Relaxed structures: P63/mmc Mg(0001) on R-3m SrSn2As2(0001)

7 cells of Mg(0001) on 4 of SrSn2As2(0001), with [41-50] along [1-210]; the film is strained by +1.8% and +1.8% in the plane and −0.8% along its normal. The learned potential PET-MAD placed the film on the substrate, for up to three pairs of terminations. DFT then relaxed up to 6 Å on each side of the interface, with the rest of the substrate held and the rest of the film rigid, and the same atoms of each slab alone.

The interface (As16Mg35Sn16Sr8), relaxed in r2SCAN+rVV10:
75
Lattice="8.4595 0 0 -4.2298 7.3261 0 0 0 43.2" pbc="T T F"
Sn -0.001 2.445 7.32
Sn 4.229 2.445 7.32
Sn -2.116 6.108 7.32
Sn 2.114 6.108 7.32
As 0 0.004 8.707
As 4.229 0.004 8.707
As -2.115 3.667 8.707
As 2.115 3.667 8.707
Sr 2.114 1.225 10.637
Sr 6.344 1.225 10.637
Sr -0.001 4.888 10.637
Sr 4.229 4.888 10.637
As 0 2.442 12.61
As 4.23 2.442 12.61
As -2.115 6.105 12.61
As 2.115 6.105 12.61
Sn 0 0 13.966
Sn 4.23 0 13.966
Sn -2.115 3.663 13.966
Sn 2.115 3.663 13.966
Sn 2.115 1.221 16.204
Sn 6.345 1.221 16.204
Sn 0 4.884 16.204
Sn 4.23 4.884 16.204
As 0 2.442 17.561
As 4.23 2.442 17.561
As -2.115 6.105 17.561
As 2.115 6.105 17.561
Sr -2.097 3.654 19.509
Sr 2.122 3.665 19.511
Sr -4.218 7.317 19.499
Sr 0.005 7.319 19.511
As 2.136 1.225 21.459
As 6.362 1.21 21.453
As 4.258 4.857 21.468
As 0.017 4.884 21.567
Sn 0.039 2.411 22.85
Sn 2.162 6.12 22.836
Sn 4.266 2.427 22.868
Sn -2.13 6.105 22.86
Mg 2.447 2.953 25.634
Mg 5.483 3.988 25.62
Mg 0.049 5.029 25.603
Mg 4.853 0.848 25.651
Mg -0.591 1.894 25.687
Mg 3.065 6.073 25.685
Mg -2.364 7.133 25.675
Mg 4.236 2.577 28.235
Mg 6.647 0.471 28.271
Mg 1.215 1.547 28.272
Mg -1.184 3.63 28.269
Mg 1.825 4.684 28.259
Mg 4.858 5.723 28.276
Mg -0.598 6.742 28.266
Mg 4.856 0.839 30.825
Mg -0.583 1.886 30.825
Mg 2.439 2.932 30.825
Mg 5.46 3.979 30.825
Mg 0.022 5.025 30.825
Mg 3.043 6.072 30.825
Mg -2.395 7.118 30.825
Mg 6.67 0.489 33.4
Mg 1.232 1.535 33.4
Mg 4.253 2.582 33.4
Mg -1.185 3.628 33.4
Mg 1.836 4.675 33.4
Mg 4.858 5.722 33.4
Mg -0.581 6.768 33.4
Mg 4.857 0.838 35.993
Mg -0.582 1.885 35.993
Mg 2.44 2.932 35.993
Mg 5.461 3.978 35.993
Mg 0.023 5.025 35.993
Mg 3.044 6.071 35.993
Mg -2.394 7.118 35.993

The strained slab of P63/mmc Mg(0001) alone (Mg35), relaxed in r2SCAN+rVV10:
35
Lattice="8.4595 0 0 -4.2298 7.3261 0 0 0 24" pbc="T T F"
Mg 4.866 0.839 6.808
Mg -0.572 1.885 6.809
Mg 2.449 2.932 6.809
Mg 5.47 3.978 6.809
Mg 0.032 5.025 6.809
Mg 3.053 6.072 6.809
Mg -2.385 7.118 6.809
Mg 6.662 0.49 9.441
Mg 1.224 1.537 9.441
Mg 4.245 2.584 9.441
Mg -1.194 3.63 9.441
Mg 1.827 4.677 9.441
Mg 4.849 5.723 9.441
Mg -0.589 6.77 9.441
Mg 4.859 0.84 11.999
Mg -0.579 1.887 11.999
Mg 2.442 2.933 11.999
Mg 5.463 3.98 11.999
Mg 0.025 5.026 11.999
Mg 3.046 6.073 11.999
Mg -2.392 7.12 11.999
Mg 6.674 0.49 14.575
Mg 1.235 1.536 14.575
Mg 4.257 2.583 14.575
Mg -1.182 3.63 14.575
Mg 1.84 4.676 14.575
Mg 4.861 5.723 14.575
Mg -0.577 6.77 14.575
Mg 4.86 0.84 17.167
Mg -0.578 1.886 17.167
Mg 2.443 2.933 17.167
Mg 5.464 3.979 17.167
Mg 0.026 5.026 17.167
Mg 3.047 6.072 17.167
Mg -2.391 7.119 17.167
